Relaxed structures: SbTa on amorphous HfSiO4

The learned potential PET-MAD made the oxide and the electrode by melting and quenching. DFT then relaxed the atoms toward forces of 0.1 eV/Å.

A periodic stack of oxide and electrode (Hf19O76Sb26Si19Ta25), relaxed in r2SCAN:
165
Lattice="10.5 0 0 0 10.5 0 0 0 26.7281" pbc="T T T"
O 5.402 3.812 0.026
O 7.384 5.45 0.085
Si 6.569 6.867 0.123
O 3.433 8.425 0.054
Si 7.018 3.877 0.233
O 3.375 5.733 0.158
Si 3.018 9.987 0.157
O 7.533 8.028 0.64
O 6.854 0.289 0.784
O 0.205 6.41 0.751
Si 0.007 10.402 0.851
O 4.084 0.344 1.022
Si 3.774 7.096 0.967
O 1.662 10.22 1.116
O 5.356 6.877 1.22
O 3.173 3.391 1.255
O 7.664 3.357 1.615
O 9.747 9.253 1.642
Si 5.524 0.452 1.738
O 10.411 1.276 1.742
O 0.228 3.748 1.832
Hf 7.835 9.259 2.134
O 2.938 7.304 2.319
Hf 0.436 5.542 2.505
O 5.546 1.763 2.632
Hf 9.193 2.806 2.696
O 5.708 9.653 2.719
Si 3.319 3.808 2.801
Hf 1.541 1.11 2.994
O 8.331 0.64 3.182
O 2.267 4.956 3.224
O 4.798 4.255 3.258
O 3.017 2.39 3.609
O 9.456 4.743 3.735
O 7.582 8.151 3.758
O 5.077 7.079 4.037
O 1.606 10.081 4.101
O 0.258 2.003 4.243
O 0.817 6.93 4.237
Hf 2.969 6.867 4.295
Hf 4.985 1.919 4.521
O 8.069 2.736 4.562
Si 7.984 1.083 4.704
Hf 5.353 9.062 4.706
Hf 5.43 5.224 4.897
O 6.499 0.564 5.064
O 4.027 0.288 5.16
Si 7.731 7.598 5.286
O 7.424 5.959 5.403
O 3.572 8.409 5.433
O 3.653 5.513 5.558
O 5.493 3.369 5.686
Hf 9.001 4.477 5.676
Si 0.152 7.258 5.73
O 9.218 8.011 5.697
O 9.115 0.673 5.791
Si 10.428 1.66 5.865
Hf 2.263 9.899 5.952
O 6.572 8.371 6.098
O 10.281 5.803 6.337
O 1.188 8.258 6.444
O 10.051 3.057 6.538
O 1.17 0.942 6.557
Sb 7.205 3.594 8.176
Sb 4.369 3.889 8.472
Sb 4.107 0.999 8.588
Sb 6.903 0.707 9.049
Sb 7.243 6.225 9.736
Sb 9.748 9.023 9.737
Sb 10.078 6.129 9.921
Sb 9.428 2.107 10.469
Sb 2.323 8.817 10.672
Sb 2.386 1.168 10.8
Sb 5.4 8.644 10.793
Ta 6.958 3.373 10.91
Sb 4.31 4.155 11.364
Ta 7.626 10.445 11.705
Ta 5.256 1.282 11.811
Ta 8.446 7.824 12.008
Ta 8.779 4.998 12.242
Ta 6.168 6.197 12.476
Sb 0.577 3.348 12.604
Sb 0.074 9.84 12.748
Ta 8.493 2.075 13.279
Ta 2.892 10.199 13.336
Ta 3.159 2.356 13.415
Sb 0.017 6.736 13.642
Ta 5.968 8.764 13.572
Ta 6.133 3.622 13.796
Sb 3.255 7.575 13.776
Ta 3.673 4.966 13.905
Ta 8.351 9.988 14.441
Ta 5.572 0.84 14.499
Ta 0.263 1.357 14.741
Ta 7.875 6.524 14.656
Ta 9.457 4.024 15.054
Ta 1.022 8.891 15.35
Sb 1.78 3.805 15.587
Ta 5.275 6.367 15.563
Ta 2.618 0.898 16.045
Ta 7.703 1.829 15.952
Ta 4.518 3.356 16.041
Ta 4.157 9.07 16.013
Ta 2.649 6.442 16.393
Sb 6.846 8.547 16.417
Sb 7.146 4.476 16.58
Sb 10.241 6.494 16.651
Sb 9.519 10.1 17.05
Sb 5.243 1.025 17.494
Sb 0.011 2.337 17.454
Sb 2.27 9.044 17.935
Ta 2.735 3.117 18.238
Sb 4.601 5.316 18.304
Sb 1.725 5.651 18.981
O 9.379 4.372 19.789
O 2.517 2.49 20.174
O 9.378 7.107 20.22
O 10.451 1.397 20.441
Hf 0.379 3.309 20.538
Si 8.748 5.611 20.594
O 7.158 5.567 20.716
O 7.987 0.765 21.27
O 4.101 4.18 21.43
Si 3.088 2.996 21.644
Si 9.477 1.199 21.717
O 6.322 2.797 21.668
Si 10.059 7.239 21.724
O 1.136 7.462 21.898
Hf 5.928 4.73 22.023
O 9.59 5.656 22.076
Si 6.77 1.356 22.175
O 9.5 2.818 22.227
O 1.648 3.714 22.182
O 5.602 0.275 22.362
O 9.25 8.291 22.628
O 3.402 1.921 22.792
O 10.058 0.276 22.869
O 6.786 7.767 23.145
O 2.22 9.848 23.099
O 4.787 6.066 23.15
Hf 2.231 7.817 23.5
Hf 4.067 0.176 23.614
O 7.541 1.679 23.647
O 7.204 4.642 23.572
Si 8.182 8.213 23.844
O 4.245 8.482 23.797
Si 5.426 7.328 23.892
Hf 8.622 3.508 24.006
Hf 1.514 3.878 24.239
Hf 0.764 0.129 24.386
O 1.702 6.017 24.388
O 0.726 2.121 24.52
O 7.896 9.595 24.624
O 0.864 8.395 24.849
O 10.156 4.584 24.88
O 8.774 7.139 24.902
O 5.345 0.583 25.113
Hf 7.193 0.706 25.441
O 3.118 3.647 25.352
O 5.808 7.11 25.449
O 2.694 0.13 25.459
Hf 0.034 6.574 25.534
O 7.721 2.873 25.841
O 10.064 0.123 26.076
Si 3.814 4.167 26.688

A periodic stack of oxide and electrode (Hf19O76Sb26Si19Ta25), relaxed in r2SCAN:
165
Lattice="10.5 0 0 0 10.5 0 0 0 26.9004" pbc="T T T"
O 6.225 1.007 0.016
Si 9.494 6.505 0.026
Si 1.996 7.063 0.041
Hf 5.927 3.098 0.147
O 9.034 8.07 0.248
O 5.58 6.72 0.414
O 9.354 0.442 0.49
Si 5.402 10.362 0.836
O 4.284 4.328 0.909
O 2.034 8.441 0.914
O 6.408 9.11 0.904
Hf 2.581 0.061 1.365
O 2.292 6.064 1.434
O 2.8 1.974 1.516
O 9.24 5.938 1.54
O 0.4 3.759 1.611
Si 5.878 7.712 1.629
Hf 2.319 3.866 1.828
O 6.835 3.937 1.804
Si 9.609 0.615 2.106
O 4.669 0.218 2.205
O 4.505 8.068 2.388
O 0.725 0.417 2.494
O 9.047 2.022 2.646
Hf 9.219 4.022 2.595
O 7.074 7.291 2.566
Hf 8.921 7.85 2.705
O 8.9 9.791 2.71
Hf 2.474 7.459 2.893
O 2.654 9.502 3.224
Si 6.124 4.229 3.26
O 5.236 5.59 3.36
O 0.529 7.684 3.461
O 5.263 2.951 3.696
O 2.408 3.991 3.749
O 10.108 4.83 4.142
Hf 4.745 9.596 4.081
O 7.474 4.418 4.183
Hf 1.561 0.182 4.539
O 3.258 6.729 4.529
O 6.074 0.337 4.583
Si 4.872 6.47 4.735
O 8.876 7.795 4.681
O 5.458 7.963 4.919
O 1.198 2.008 4.97
Si 10.441 7.923 5.042
O 3.495 0.282 5.193
Si 2.118 3.338 5.23
Hf 5.101 1.897 5.365
O 0.509 9.352 5.527
Si 10.417 5.154 5.714
O 5.497 5.571 5.916
O 3.489 2.956 5.957
O 0.406 6.702 5.959
O 1.2 4.29 6.172
Hf 7.16 4.539 6.219
O 6.622 2.72 6.297
O 9.07 4.915 6.563
Sb 6.03 0.339 8.299
Sb 5.45 4.124 8.946
Sb 2.771 8.175 9.21
Sb 6.451 7.213 9.33
Sb 8.489 3.52 9.507
Sb 9.431 7.943 9.651
Sb 3.333 1.292 9.779
Sb 1.831 4.723 9.899
Sb 10.466 0.921 10.239
Ta 7.967 10.184 10.194
Ta 6.277 1.888 10.718
Ta 5.232 9.513 10.723
Ta 4.037 6.813 11.335
Ta 6.712 4.845 11.396
Ta 0.96 7.337 11.378
Ta 4.132 3.615 11.473
Ta 9.806 4.901 11.649
Ta 2.521 9.572 11.695
Ta 7.321 7.542 12.007
Ta 1.569 2.22 12.109
Ta 8.651 2.502 12.315
Ta 9.851 9.431 12.307
Ta 4.303 0.955 12.527
Ta 2.084 5.076 12.721
Ta 7.156 0.112 12.79
Ta 5.089 8.696 13.415
Ta 6.083 2.894 13.606
Ta 4.849 5.571 13.556
Ta 10.28 6.644 13.772
Ta 2.462 7.66 13.806
Sb 7.936 5.184 13.899
Sb 10.303 0.91 14.204
Ta 0.163 3.693 14.2
Ta 3.138 2.897 14.259
Sb 8.068 8.562 14.553
Sb 2.708 10.352 14.61
Sb 5.566 0.485 15.203
Sb 8.229 2.6 15.509
Ta 2.264 5.395 15.489
Sb 4.546 7.266 15.907
Sb 4.934 4.162 16.045
Sb 0.646 7.734 16.114
Ta 9.64 5.178 16.441
Sb 1.263 3.04 16.837
Sb 8.011 7.288 17.798
Sb 0.768 9.985 17.935
Sb 8.566 0.45 18.163
Sb 7.302 4.594 18.214
Sb 1.385 5.676 18.207
Sb 9.667 3.274 18.967
Sb 9.575 8.742 19.838
O 2.157 1.922 20.331
O 4.777 3 20.425
O 4.309 0.384 20.63
O 3.162 8.246 20.596
Si 3.703 1.865 20.768
O 7.532 2.535 21.367
O 1.826 5.878 21.425
Si 3.043 6.942 21.481
O 4.486 6.184 21.573
O 9.96 1.333 21.821
Hf 3.811 9.572 22.002
Hf 1.283 1.631 22.098
Hf 5.86 3.062 22.086
O 3.56 2.022 22.479
O 5.59 8.856 22.535
O 7.998 9.838 22.503
O 1.79 10.201 22.549
Hf 8.246 1.269 22.714
O 6.666 5.074 22.662
O 1.391 3.604 22.781
Si 1.192 5.2 22.762
Si 5.195 5.722 22.952
O 10.21 5.715 23.023
O 2.845 7.692 22.978
O 6.147 1.484 23.346
O 4.503 4.274 23.262
Si 7.019 8.831 23.289
O 7.667 7.372 23.496
Hf 8.424 5.554 23.807
O 8.565 3.426 23.912
O 2.262 5.496 24.025
O 3.775 10.088 24.093
Hf 3.124 3.235 24.232
O 4.759 6.687 24.18
O 1.586 1.588 24.297
Si 3.125 6.882 24.45
Hf 1.696 9.891 24.581
O 8.522 1.082 24.81
O 6.855 9.495 24.845
Hf 5.287 0.477 24.93
O 10.297 9.467 24.881
Si 8.765 2.617 25.317
O 2.255 7.995 25.337
O 4.522 2.277 25.356
O 8.699 5.794 25.718
O 5.621 4.661 25.772
Si 1.203 2.061 25.879
O 10.245 2.676 25.926
O 2.183 3.328 26.046
Hf 8.736 9.755 25.996
O 3.32 6.196 26.126
O 1.54 0.56 26.449
O 7.751 3.122 26.411
O 0.556 6.479 26.491
O 4.143 10.145 26.719
Si 4.703 5.514 26.772

A periodic stack of oxide and electrode (Hf19O76Sb26Si19Ta25), relaxed in r2SCAN:
165
Lattice="10.5 0 0 0 10.5 0 0 0 27.5643" pbc="T T T"
O 9.474 3.156 0.021
O 4.096 9.581 0.014
Si 9.15 8.476 0.353
O 2.159 2.869 0.49
Hf 7.72 3.791 0.623
O 5.761 7.295 0.582
O 8.857 10.077 0.605
O 1.508 0.09 0.769
O 4.538 1.411 1.083
Hf 0.315 4.009 1.112
O 2.899 7.453 1.292
O 7.369 1.759 1.579
Si 7.842 0.176 1.701
O 8.924 7.616 1.699
Hf 4.96 8.592 1.799
O 6.484 9.82 1.818
Hf 2.396 1.402 1.875
O 6.002 4.084 1.938
O 9 4.717 1.947
O 0.856 5.848 2.39
O 0.613 2.453 2.469
Si 2.097 6.899 2.602
O 3.424 9.88 2.588
Hf 5.574 2.167 2.759
O 8.702 0.052 3.126
Hf 9.356 6.365 3.127
O 1.371 8.283 3.204
O 3.591 2.535 3.303
O 5.467 7.56 3.447
Hf 5.631 5.395 3.517
O 3.185 6.266 3.665
Si 2.32 9.541 3.739
O 1.676 0.561 3.841
O 7.468 5.97 3.824
O 5.629 0.708 4.036
Hf 10.227 1.671 4.173
O 8.936 8.051 4.314
O 8.496 2.523 4.433
O 6.063 3.479 4.433
Si 8.806 9.651 4.53
O 9.982 5.445 5.034
O 2.993 9.025 5.07
Hf 2.876 2.258 5.197
O 9.97 10.474 5.242
Hf 6.943 7.514 5.288
O 0.863 2.778 5.36
Si 7.286 2.945 5.438
O 5.382 5.978 5.434
O 7.417 9.582 5.367
Hf 3.764 7.236 5.5
Hf 5.604 0.133 5.906
O 3.009 3.941 6.089
O 5.32 8.489 6.128
Hf 1.218 4.869 6.163
O 3.862 1.006 6.264
O 6.764 1.719 6.333
O 7.888 4.137 6.35
Si 8.988 5.32 6.426
O 2.177 6.537 6.407
O 8.139 6.679 6.631
O 10.205 4.947 7.454
Sb 5.329 6.709 9.14
Sb 5.702 9.806 9.086
Sb 6.503 2.069 9.513
Sb 2.475 0.128 9.565
Sb 9.322 8.396 9.844
Sb 2.47 7.204 10.043
Sb 7.462 5.16 10.281
Sb 3.073 4.17 10.493
Sb 10.434 1.468 10.663
Ta 7.996 0.205 10.957
Ta 6.768 8.148 11.251
Ta 4.665 0.442 11.51
Ta 1.053 9.364 11.704
Ta 5.458 3.152 11.857
Ta 4.962 5.995 11.943
Ta 2.236 1.782 12.148
Sb 9.177 8.242 12.738
Ta 2.037 6.797 12.779
Sb 4.403 8.523 12.812
Sb 0.245 4.273 13.008
Ta 7.915 5.175 12.975
Ta 6.802 10.232 13.261
Ta 3.116 4.305 13.405
Ta 10.157 0.677 13.521
Sb 7.67 2.355 13.487
Ta 4.471 1.776 14.106
Ta 2.391 10.078 14.125
Ta 6.817 7.361 14.266
Sb 5.692 4.672 14.455
Ta 1.66 2.328 14.774
Ta 3.809 6.753 15.004
Sb 1.063 7.882 15.24
Ta 5.19 9.533 15.439
Ta 9.503 2.792 15.473
Ta 1.307 5.148 15.545
Sb 8.324 9.742 15.541
Sb 8.954 5.712 15.703
Ta 6.392 1.493 16.159
Ta 3.85 3.684 16.209
Ta 0.495 0.125 16.328
Ta 3.39 0.857 16.633
Sb 5.863 7.17 17.017
Ta 2.994 8.639 17.161
Sb 1.207 2.908 17.53
Sb 7.628 3.831 17.553
Sb 3.059 5.893 17.813
Sb 8.726 1.271 17.992
Sb 5.434 9.886 18.286
Sb 0.337 8.469 18.381
Sb 4.832 2.429 18.547
Sb 1.897 0.128 19.069
O 0.64 4.558 20.557
O 8.919 6.424 20.893
O 7.684 9.271 20.919
O 3.098 3.176 21.032
O 8.674 3.783 20.972
Si 9.691 5.022 21.2
O 5.551 0.446 21.545
Si 1.876 4.107 21.558
O 8.008 1.364 21.703
O 6.194 3.336 21.692
Si 7.109 0.009 21.785
Hf 4.663 2.22 21.977
Si 7.749 2.941 21.984
O 2.473 5.504 22.131
Hf 8.034 7.72 22.146
O 1.254 3.238 22.808
O 10.019 5.102 22.764
O 6.365 6.959 22.877
O 2.326 8.036 22.878
O 7.373 9.814 23.296
O 2.524 1.033 23.394
Si 2.461 6.508 23.385
O 8.102 3.287 23.537
O 9.351 7.468 23.611
O 3.754 3.232 23.694
O 5.744 1.707 23.862
Si 2.236 2.562 23.879
Hf 2.772 9.619 23.94
Si 10.044 6.061 24.041
O 3.954 6.345 24.091
Si 5.576 6.411 24.179
O 4.648 9.416 24.278
O 6.201 4.859 24.422
O 1.157 6.2 24.377
Hf 6.146 10.493 24.731
Si 7.747 4.207 24.816
O 8.972 5.258 25.05
Hf 5.067 3.108 25.3
O 1.767 2.842 25.393
O 6.033 7.177 25.521
O 2.037 9.242 25.622
O 4.298 1.39 26.048
O 7.107 3.224 25.998
O 3.816 4.167 26.383
O 6.338 0.177 26.725
Si 2.278 3.757 26.671
O 8.046 7.989 26.829
Si 6.792 6.965 26.962
O 1.238 4.903 27.106
O 7.309 5.466 27.22
Si 4.841 0.497 27.305
O 0.159 8.228 27.45
Hf 1.992 8.914 27.542
